Relaxed structures from a DFT study of SiMe3(OMe) adsorbed on hydroxylated monoclinic HfO2(-111), with 2.3 terminal OH and 2.3 bridging OH per nm²

They can include metastable forms and reference structures, such as a clean host or a free molecule. Learned potentials proposed many of the starting structures, and made any amorphous part.

A slab (C4H24Hf36O79Si), relaxed in r2SCAN+rVV10 with the first 45 atoms held:
144
Lattice="11.8704 0 0 -4.9449 11.0328 0 0 0 32" pbc="T T F"
H 5.751 0.775 5.004
H 0.148 4.439 5
H 6.411 8.122 5.001
O 6.536 0.742 5.556
O 0.933 4.409 5.553
O 7.196 8.091 5.554
H 7.313 2.317 5.789
H 1.708 5.995 5.787
H -3.897 9.674 5.787
O 7.827 3.063 6.194
O 2.221 6.74 6.193
O -3.384 10.418 6.194
O 10.59 0.437 6.717
O 4.985 4.115 6.717
O -0.62 7.793 6.717
O 4.18 0.523 6.891
O -1.425 4.201 6.891
O 4.84 7.878 6.891
O 1.743 1.992 7.309
Hf 9.5 2.307 7.263
O 8.008 5.67 7.308
Hf 3.895 5.984 7.263
O 2.403 9.348 7.307
Hf -1.71 9.662 7.263
Hf 6.26 0.164 7.485
O 8.253 0.694 7.528
Hf 3.756 2.563 7.468
Hf 0.655 3.841 7.484
O 2.648 4.372 7.528
Hf -1.849 6.241 7.467
Hf 6.92 7.519 7.484
O -2.957 8.05 7.527
Hf 4.416 9.918 7.467
Hf 0.508 0.409 7.787
Hf 6.774 4.087 7.787
Hf 1.168 7.764 7.787
O 5.817 2.115 8.188
O 0.213 5.793 8.187
O 6.478 9.47 8.187
O -0.555 2.245 8.378
O 5.71 5.923 8.378
O 0.104 9.6 8.378
O 8.502 3.201 8.729
O 2.897 6.879 8.728
O -2.708 10.556 8.728
O 3.696 2.763 9.433
O -1.904 6.444 9.434
O 4.36 10.12 9.436
O 6.615 0.145 9.788
O 1.008 3.826 9.787
O 7.271 7.508 9.793
O 0.205 0.297 9.938
O 6.47 3.98 9.944
O 0.866 7.653 9.938
Hf 5.494 1.976 10.291
Hf -0.112 5.655 10.294
Hf 6.15 9.332 10.299
Hf -0.268 2.275 10.544
Hf 0.391 9.63 10.54
O 4.224 0.412 10.615
O -1.378 4.091 10.618
Hf 5.994 5.961 10.584
O 4.884 7.768 10.617
O 9.627 1.68 10.675
Hf 8.51 3.498 10.747
O 4.02 5.355 10.682
O -1.588 9.037 10.672
Hf -2.7 10.849 10.75
Hf 2.915 7.168 10.756
Hf 8.366 0.118 10.987
Hf 2.754 3.793 10.981
Hf -2.851 7.475 10.982
O 8.039 5.478 11.344
O 1.77 1.789 11.353
O 2.432 9.143 11.355
O 7.237 1.953 11.499
O 1.635 5.63 11.507
O -3.979 9.307 11.516
O 4.547 3.001 11.835
O -1.05 6.686 11.842
O 5.214 10.354 11.858
O -0.278 2.529 12.575
O 5.981 6.224 12.617
O 0.372 9.88 12.57
O 8.804 3.522 12.91
O 3.217 7.196 12.948
O -2.408 10.876 12.921
O 2.417 3.647 13.077
O -3.169 7.342 13.079
O 3.082 11.023 13.077
Hf 1.47 1.679 13.508
Hf 7.731 5.359 13.489
Hf 2.126 9.028 13.489
O 5.597 1.379 13.728
O 0.002 5.068 13.732
Hf 7.59 1.932 13.79
Hf 4.495 3.198 13.792
Hf 1.998 5.6 13.795
Hf -1.104 6.883 13.803
O 6.25 8.751 13.822
Hf -3.619 9.277 13.802
Hf 5.15 10.58 13.826
O 0.247 0.095 14.003
Hf -1.259 3.475 14.026
O 6.506 3.763 13.999
O 0.906 7.447 14.009
Hf -0.602 10.819 14.028
Hf 4.994 7.165 14.172
O 9.654 1.584 14.404
O 4.061 5.2 14.383
O -1.545 8.923 14.414
O 3.889 9.046 14.544
O 3.263 1.657 14.575
O -2.326 5.336 14.559
O 0.415 2.716 15.101
O 6.793 6.357 15.075
O 1.079 10.074 15.096
H 0.93 3.467 15.494
H 7.285 7.101 15.5
H 1.59 10.834 15.479
O 7.286 1.366 15.736
O 1.705 5.035 15.739
O -3.859 8.707 15.761
H -3.021 8.67 16.233
H 6.106 9.928 16.233
H 8.069 1.39 16.292
H 2.511 4.966 16.256
H 4.503 10.798 16.299
H 4.854 5.224 16.447
O 4.683 7.273 16.47
C 5.224 10.179 16.837
H 2.059 8.931 16.892
C 4.883 6.023 17.18
Si 4.44 8.626 17.509
H 5.851 6.024 17.677
H 5.606 10.79 17.66
C 2.618 8.752 17.812
H 4.083 5.893 17.914
H 2.236 7.834 18.266
H 2.401 9.574 18.5
H 6.419 8.119 18.918
C 5.35 8.26 19.098
H 4.976 7.396 19.648
H 5.246 9.132 19.749

A slab (C4H24Hf36O79Si), relaxed in r2SCAN+rVV10 with the first 45 atoms held:
144
Lattice="11.8704 0 0 -4.9449 11.0328 0 0 0 32" pbc="T T F"
H 5.751 0.775 5.004
H 0.148 4.439 5
H 6.411 8.122 5.001
O 6.536 0.742 5.556
O 0.933 4.409 5.553
O 7.196 8.091 5.554
H 7.313 2.317 5.789
H 1.708 5.995 5.787
H -3.897 9.674 5.787
O 7.827 3.063 6.194
O 2.221 6.74 6.193
O -3.384 10.418 6.194
O 10.59 0.437 6.717
O 4.985 4.115 6.717
O -0.62 7.793 6.717
O 4.18 0.523 6.891
O -1.425 4.201 6.891
O 4.84 7.878 6.891
O 1.743 1.992 7.309
Hf 9.5 2.307 7.263
O 8.008 5.67 7.308
Hf 3.895 5.984 7.263
O 2.403 9.348 7.307
Hf -1.71 9.662 7.263
Hf 6.26 0.164 7.485
O 8.253 0.694 7.528
Hf 3.756 2.563 7.468
Hf 0.655 3.841 7.484
O 2.648 4.372 7.528
Hf -1.849 6.241 7.467
Hf 6.92 7.519 7.484
O -2.957 8.05 7.527
Hf 4.416 9.918 7.467
Hf 0.508 0.409 7.787
Hf 6.774 4.087 7.787
Hf 1.168 7.764 7.787
O 5.817 2.115 8.188
O 0.213 5.793 8.187
O 6.478 9.47 8.187
O -0.555 2.245 8.378
O 5.71 5.923 8.378
O 0.104 9.6 8.378
O 8.502 3.201 8.729
O 2.897 6.879 8.728
O -2.708 10.556 8.728
O 3.702 2.766 9.433
O -1.905 6.445 9.435
O 4.357 10.123 9.433
O 6.616 0.147 9.788
O 1.005 3.83 9.792
O 7.276 7.503 9.787
O 0.203 0.302 9.944
O 6.472 3.976 9.939
O 0.866 7.653 9.938
Hf 5.496 1.976 10.292
Hf -0.116 5.654 10.299
Hf 6.153 9.333 10.291
Hf 5.998 5.954 10.54
Hf 0.393 9.63 10.544
O 4.229 0.412 10.615
Hf -0.272 2.285 10.586
O -1.384 4.091 10.613
O 4.884 7.766 10.61
O 9.625 1.678 10.69
O 4.019 5.356 10.674
Hf 2.907 7.168 10.748
O -1.582 9.037 10.677
Hf -2.7 10.854 10.746
Hf 8.518 3.491 10.758
Hf 8.358 0.117 10.989
Hf 2.752 3.795 10.979
Hf -2.844 7.476 10.986
O 1.776 1.8 11.343
O 8.037 5.469 11.353
O 2.433 9.143 11.353
O 7.237 1.953 11.512
O 1.626 5.629 11.513
O -3.973 9.311 11.499
O 4.554 2.998 11.84
O 5.2 10.348 11.838
O -1.05 6.676 11.857
O -0.272 2.562 12.614
O 5.979 6.209 12.57
O 0.389 9.891 12.577
O 3.201 7.194 12.918
O -2.398 10.88 12.909
O 8.82 3.531 12.95
O 2.438 3.667 13.076
O -3.179 7.352 13.076
O 3.065 10.997 13.093
Hf 1.464 1.684 13.491
Hf 7.733 5.356 13.49
Hf 2.141 9.026 13.499
O 6.265 8.73 13.736
O 5.613 1.395 13.779
Hf 7.626 1.932 13.807
Hf 4.5 3.21 13.794
O -0.013 5.075 13.823
Hf 1.987 5.598 13.802
Hf -1.113 6.905 13.825
Hf -3.617 9.289 13.793
Hf 5.157 10.55 13.796
O 0.246 0.084 13.989
O 6.507 3.776 14
Hf 5.007 7.141 14.033
O 0.91 7.451 13.999
Hf -0.6 10.832 14.02
Hf -1.272 3.491 14.178
O 9.684 1.512 14.319
O 4.063 5.244 14.416
O -1.547 8.946 14.41
O -2.373 5.378 14.538
O 3.278 1.663 14.563
O 3.924 9.002 14.575
O 0.523 2.675 15.08
O 6.685 6.392 15.104
O 1.087 10.061 15.113
H 1.014 3.415 15.512
H 7.197 7.152 15.485
H 1.641 10.758 15.516
O 7.957 8.719 15.737
O 7.462 1.575 15.799
O 1.749 5.032 15.761
H 6.668 1.874 16.249
H 2.586 5.002 16.233
H -0.147 6.247 16.211
H -1.758 7.101 16.3
H -3.129 8.743 16.291
H 10.092 1.536 16.43
O 10.244 3.587 16.442
C -1.024 6.486 16.825
H 7.69 5.277 16.973
C 10.318 2.313 17.149
Si -1.791 4.926 17.505
H -0.553 2.185 17.562
H -0.636 7.094 17.648
H 9.562 2.293 17.935
C 8.273 5.097 17.879
H 7.885 4.196 18.36
H 8.1 5.935 18.559
H 0.238 4.353 18.801
C -0.815 4.523 19.044
H -1.182 3.662 19.603
H -0.857 5.39 19.709

A slab (C4H24Hf36O79Si), relaxed in r2SCAN+rVV10 with the first 45 atoms held:
144
Lattice="11.8704 0 0 -4.9449 11.0328 0 0 0 32" pbc="T T F"
H 5.751 0.775 5.004
H 0.148 4.439 5
H 6.411 8.122 5.001
O 6.536 0.742 5.556
O 0.933 4.409 5.553
O 7.196 8.091 5.554
H 7.313 2.317 5.789
H 1.708 5.995 5.787
H -3.897 9.674 5.787
O 7.827 3.063 6.194
O 2.221 6.74 6.193
O -3.384 10.418 6.194
O 10.59 0.437 6.717
O 4.985 4.115 6.717
O -0.62 7.793 6.717
O 4.18 0.523 6.891
O -1.425 4.201 6.891
O 4.84 7.878 6.891
O 1.743 1.992 7.309
Hf 9.5 2.307 7.263
O 8.008 5.67 7.308
Hf 3.895 5.984 7.263
O 2.403 9.348 7.307
Hf -1.71 9.662 7.263
Hf 6.26 0.164 7.485
O 8.253 0.694 7.528
Hf 3.756 2.563 7.468
Hf 0.655 3.841 7.484
O 2.648 4.372 7.528
Hf -1.849 6.241 7.467
Hf 6.92 7.519 7.484
O -2.957 8.05 7.527
Hf 4.416 9.918 7.467
Hf 0.508 0.409 7.787
Hf 6.774 4.087 7.787
Hf 1.168 7.764 7.787
O 5.817 2.115 8.188
O 0.213 5.793 8.187
O 6.478 9.47 8.187
O -0.555 2.245 8.378
O 5.71 5.923 8.378
O 0.104 9.6 8.378
O 8.502 3.201 8.729
O 2.897 6.879 8.728
O -2.708 10.556 8.728
O 3.698 2.766 9.435
O -1.907 6.444 9.435
O 4.36 10.12 9.435
O 6.613 0.149 9.787
O 1.007 3.825 9.787
O 7.275 7.502 9.788
O 0.206 0.299 9.938
O 6.47 3.976 9.938
O 0.865 7.656 9.94
Hf 5.49 1.976 10.295
Hf -0.116 5.656 10.297
Hf 6.153 9.332 10.297
Hf -0.268 2.276 10.546
Hf 5.998 5.953 10.545
O 4.223 0.413 10.614
O -1.381 4.09 10.621
O 4.887 7.769 10.62
Hf 0.391 9.634 10.555
O 9.624 1.682 10.674
O 4.019 5.358 10.674
Hf 2.906 7.172 10.75
O -1.583 9.036 10.684
Hf 8.51 3.494 10.753
Hf -2.697 10.849 10.754
Hf 8.361 0.12 10.984
Hf 2.754 3.797 10.984
Hf -2.849 7.471 10.99
O 1.769 1.792 11.357
O 8.034 5.468 11.357
O 2.431 9.15 11.352
O 7.233 1.949 11.507
O 1.63 5.631 11.501
O -3.97 9.306 11.506
O 4.551 3.006 11.847
O -1.057 6.678 11.85
O 5.216 10.368 11.845
O -0.282 2.528 12.579
O 5.981 6.201 12.576
O 0.386 9.913 12.585
O 8.8 3.517 12.922
O 3.202 7.199 12.918
O -2.403 10.886 12.934
O 2.418 3.666 13.078
O -3.186 7.325 13.084
O 3.092 11.015 13.081
Hf 1.47 1.681 13.51
Hf 7.731 5.354 13.515
Hf 2.135 9.036 13.5
O 6.254 8.745 13.728
O 5.594 1.39 13.765
Hf 7.588 1.922 13.807
Hf 4.493 3.217 13.808
O -0.01 5.066 13.754
Hf 1.984 5.607 13.8
Hf -1.115 6.885 13.817
Hf -3.616 9.271 13.812
Hf 5.16 10.564 13.809
O 0.249 0.088 14.027
Hf -1.263 3.463 14.037
O 6.509 3.767 14.014
Hf 5.009 7.144 14.034
O 0.904 7.452 13.983
Hf -0.606 10.826 14.066
O 9.664 1.567 14.415
O 4.051 5.244 14.411
O -1.535 8.911 14.37
O 3.258 1.69 14.559
O -2.349 5.328 14.574
O 3.928 9.018 14.571
O 0.419 2.715 15.106
O 6.677 6.39 15.095
O 1.114 10.05 15.095
H 0.931 3.466 15.502
H 7.196 7.157 15.478
H 1.632 10.807 15.485
O 7.315 1.311 15.738
O 1.695 5.058 15.746
O 7.986 8.628 15.712
H 8.119 1.269 16.262
H 2.504 5.004 16.264
H -3.111 8.419 16.261
H 0.007 7.996 16.394
H -2.208 10.838 16.439
H -0.921 6.455 16.484
H -0.424 10.659 16.693
C -0.594 7.346 17.038
C -1.395 10.825 17.173
O -1.753 8.002 17.53
H 3.579 0.78 17.638
H 0.035 6.978 17.854
Si -1.699 9.43 18.384
H -4.144 9.546 18.367
C -3.38 9.59 19.147
H 0.655 9.289 19.155
C -0.323 9.366 19.636
H -3.488 10.54 19.674
H -3.573 8.783 19.857
H -0.315 10.273 20.245
H -0.436 8.514 20.311

A slab (C4H24Hf36O79Si), relaxed in r2SCAN+rVV10 with the first 45 atoms held:
144
Lattice="11.8704 0 0 -4.9449 11.0328 0 0 0 32" pbc="T T F"
H 5.751 0.775 5.004
H 0.148 4.439 5
H 6.411 8.122 5.001
O 6.536 0.742 5.556
O 0.933 4.409 5.553
O 7.196 8.091 5.554
H 7.313 2.317 5.789
H 1.708 5.995 5.787
H -3.897 9.674 5.787
O 7.827 3.063 6.194
O 2.221 6.74 6.193
O -3.384 10.418 6.194
O 10.59 0.437 6.717
O 4.985 4.115 6.717
O -0.62 7.793 6.717
O 4.18 0.523 6.891
O -1.425 4.201 6.891
O 4.84 7.878 6.891
O 1.743 1.992 7.309
Hf 9.5 2.307 7.263
O 8.008 5.67 7.308
Hf 3.895 5.984 7.263
O 2.403 9.348 7.307
Hf -1.71 9.662 7.263
Hf 6.26 0.164 7.485
O 8.253 0.694 7.528
Hf 3.756 2.563 7.468
Hf 0.655 3.841 7.484
O 2.648 4.372 7.528
Hf -1.849 6.241 7.467
Hf 6.92 7.519 7.484
O -2.957 8.05 7.527
Hf 4.416 9.918 7.467
Hf 0.508 0.409 7.787
Hf 6.774 4.087 7.787
Hf 1.168 7.764 7.787
O 5.817 2.115 8.188
O 0.213 5.793 8.187
O 6.478 9.47 8.187
O -0.555 2.245 8.378
O 5.71 5.923 8.378
O 0.104 9.6 8.378
O 8.502 3.201 8.729
O 2.897 6.879 8.728
O -2.708 10.556 8.728
O 3.698 2.753 9.436
O -1.909 6.447 9.431
O 4.36 10.111 9.434
O 6.612 0.159 9.803
O 1.005 3.824 9.787
O 7.276 7.505 9.789
O 0.201 0.298 9.936
O 6.468 3.965 9.937
O 0.864 7.664 9.948
Hf 5.483 1.974 10.292
Hf -0.113 5.66 10.29
Hf 6.163 9.328 10.292
Hf -0.274 2.273 10.544
Hf 5.997 5.951 10.545
O 4.224 0.413 10.625
O -1.384 4.087 10.601
O 4.894 7.765 10.625
Hf 0.387 9.642 10.622
O 9.607 1.678 10.671
Hf 8.517 3.504 10.739
O 4.021 5.354 10.667
Hf 2.906 7.175 10.746
O -1.578 9.039 10.707
Hf -2.691 10.854 10.76
Hf 8.362 0.1 10.976
Hf 2.753 3.8 10.974
Hf -2.849 7.472 10.991
O 1.756 1.798 11.349
O 8.025 5.465 11.338
O 2.448 9.147 11.349
O 1.631 5.64 11.488
O -3.962 9.316 11.505
O 7.222 1.951 11.551
O -1.074 6.653 11.835
O 5.218 10.366 11.831
O 4.564 2.991 11.854
O -0.317 2.507 12.579
O 5.963 6.168 12.581
O 0.437 9.933 12.65
O 8.803 3.524 12.894
O 3.201 7.205 12.919
O 2.412 3.689 13.038
O -2.403 10.927 12.96
O -3.238 7.29 13.068
O 3.094 11.014 13.084
Hf 1.459 1.698 13.5
Hf 7.737 5.361 13.505
Hf 2.114 9.025 13.497
Hf 7.58 1.936 13.697
O -0.005 5.034 13.728
O 6.265 8.737 13.7
Hf 4.499 3.247 13.81
Hf 1.983 5.596 13.789
Hf -1.124 6.861 13.796
Hf -3.59 9.281 13.797
Hf 5.178 10.554 13.786
O 5.614 1.386 13.943
O 0.236 0.097 14.014
Hf -1.269 3.468 14.045
O 6.536 3.754 14.042
Hf 5.012 7.155 14.028
O 0.91 7.418 13.985
O -1.537 8.829 14.147
Hf -0.704 10.859 14.243
O 4.05 5.25 14.419
O 9.586 1.583 14.454
O 3.237 1.803 14.517
O 3.948 9.037 14.546
O -2.352 5.308 14.576
O 0.393 2.706 15.108
O 6.683 6.394 15.098
O 1.137 9.891 15.261
H 0.915 3.458 15.5
H 7.212 7.124 15.51
O 1.688 4.991 15.723
O -3.884 8.708 15.713
H 6.881 0.355 15.762
O 7.39 1.205 15.826
O -1.574 10.652 16.034
H 8.284 1.001 16.129
H 2.488 4.928 16.253
H -3.141 8.891 16.298
H 2.784 7.318 16.433
H -1.219 8.163 16.384
H 0.036 6.866 16.46
H 1.673 0.546 16.754
Si 1.054 9.098 16.752
C -0.309 7.822 16.874
C 2.736 0.422 16.994
H 3.177 1.424 17.056
C 2.638 8.164 17.109
H 3.53 8.79 17.084
H 5.187 0.181 17.821
H -0.544 7.634 17.925
H -2.136 10.983 17.982
H 2.541 7.744 18.116
C 0.928 10.409 18.081
H 1.905 10.852 18.288
H 0.577 9.959 19.014

A slab (C4H24Hf36O79Si), relaxed in r2SCAN+rVV10 with the first 45 atoms held:
144
Lattice="11.8704 0 0 -4.9449 11.0328 0 0 0 32" pbc="T T F"
H 5.751 0.775 5.004
H 0.148 4.439 5
H 6.411 8.122 5.001
O 6.536 0.742 5.556
O 0.933 4.409 5.553
O 7.196 8.091 5.554
H 7.313 2.317 5.789
H 1.708 5.995 5.787
H -3.897 9.674 5.787
O 7.827 3.063 6.194
O 2.221 6.74 6.193
O -3.384 10.418 6.194
O 10.59 0.437 6.717
O 4.985 4.115 6.717
O -0.62 7.793 6.717
O 4.18 0.523 6.891
O -1.425 4.201 6.891
O 4.84 7.878 6.891
O 1.743 1.992 7.309
Hf 9.5 2.307 7.263
O 8.008 5.67 7.308
Hf 3.895 5.984 7.263
O 2.403 9.348 7.307
Hf -1.71 9.662 7.263
Hf 6.26 0.164 7.485
O 8.253 0.694 7.528
Hf 3.756 2.563 7.468
Hf 0.655 3.841 7.484
O 2.648 4.372 7.528
Hf -1.849 6.241 7.467
Hf 6.92 7.519 7.484
O -2.957 8.05 7.527
Hf 4.416 9.918 7.467
Hf 0.508 0.409 7.787
Hf 6.774 4.087 7.787
Hf 1.168 7.764 7.787
O 5.817 2.115 8.188
O 0.213 5.793 8.187
O 6.478 9.47 8.187
O -0.555 2.245 8.378
O 5.71 5.923 8.378
O 0.104 9.6 8.378
O 8.502 3.201 8.729
O 2.897 6.879 8.728
O -2.708 10.556 8.728
O 3.706 2.766 9.436
O -1.905 6.456 9.431
O 4.36 10.14 9.443
O 6.626 0.151 9.803
O 1.012 3.82 9.78
O 7.269 7.518 9.787
O 0.204 0.3 9.944
O 6.472 3.973 9.944
O 0.865 7.656 9.939
Hf 5.5 1.972 10.296
Hf -0.115 5.655 10.292
Hf 6.134 9.346 10.319
Hf -0.266 2.278 10.543
Hf 5.999 5.963 10.541
Hf 0.397 9.638 10.543
O 4.225 0.413 10.605
O -1.385 4.095 10.594
O 4.877 7.764 10.601
O 9.628 1.685 10.703
Hf 8.512 3.505 10.745
O 4.026 5.345 10.682
Hf 2.906 7.159 10.749
O -1.583 9.042 10.682
Hf -2.7 10.85 10.752
Hf 8.386 0.106 11.031
Hf 2.756 3.786 10.986
Hf -2.854 7.483 10.979
O 8.032 5.493 11.332
O 1.779 1.79 11.355
O 2.431 9.14 11.36
O 7.241 1.95 11.531
O 1.625 5.614 11.493
O -3.979 9.312 11.52
O -1.06 6.684 11.842
O 4.552 2.972 11.862
O 5.189 10.325 11.897
O -0.231 2.601 12.556
O 5.996 6.247 12.571
O 0.386 9.923 12.575
O 8.8 3.592 12.894
O 3.197 7.153 12.895
O -2.398 10.886 12.924
O 2.439 3.664 13.089
O -3.175 7.354 13.083
O 3.063 10.997 13.154
Hf 1.466 1.687 13.512
Hf 7.745 5.386 13.493
Hf 2.139 9.007 13.486
O -0.001 5.093 13.734
Hf 7.624 1.973 13.765
Hf 4.499 3.212 13.82
Hf 1.987 5.6 13.8
Hf -1.107 6.901 13.804
O 6.262 8.755 13.846
Hf -3.625 9.294 13.812
O 5.626 1.403 13.867
Hf 5.133 10.561 13.94
O 0.247 0.106 14.007
Hf -1.256 3.498 14.008
O 6.509 3.794 13.969
O 0.902 7.452 13.997
Hf -0.6 10.826 14.036
Hf 5 7.128 14.054
O 9.685 1.62 14.21
O 4.069 5.237 14.434
O -1.531 8.939 14.416
O 3.886 8.91 14.533
O 3.256 1.665 14.577
O -2.333 5.364 14.571
O 0.397 2.726 15.1
O 6.703 6.371 15.104
O 1.084 10.029 15.126
H 0.915 3.471 15.504
H 7.232 7.112 15.493
H 1.648 10.716 15.515
O 1.702 5.029 15.736
O 7.59 1.703 15.802
O -3.839 8.683 15.756
H 9.058 0.682 16.164
H -3.003 8.611 16.225
O 4.736 10.944 16.171
H 2.502 4.981 16.265
H 5.646 1.549 16.542
H 6.357 3.178 16.575
C 6.581 2.109 16.696
H 5.784 8.095 16.843
H 4.016 8.108 17.125
H -4.395 10.501 17.446
C 4.987 8.427 17.512
H 6.897 1.946 17.73
Si 5.06 10.275 17.686
H -0.124 0.902 18.237
C 6.751 10.845 18.188
H 5.153 7.936 18.474
H 2.74 10.618 18.488
C 3.736 10.905 18.833
H 8.712 0.961 18.916
H 7.043 10.443 19.161
H 3.87 10.496 19.837

The free adsorbate (C4H12OSi), relaxed in r2SCAN+rVV10:
18
C4H12OSi
Si 0.063 0.355 -0.074
C -1.777 0.425 0.242
H -2.03 1.28 0.874
H -2.137 -0.471 0.752
H -2.334 0.526 -0.692
C 0.961 0.136 1.55
H 2.038 0.045 1.397
H 0.789 0.992 2.207
H 0.623 -0.754 2.085
C 0.645 1.877 -0.965
H 0.454 2.778 -0.379
H 0.133 1.986 -1.923
H 1.717 1.826 -1.164
C 0.158 -2.248 -0.762
O 0.42 -0.899 -1.091
H 0.684 -2.552 0.15
H 0.506 -2.875 -1.584
H -0.914 -2.429 -0.622
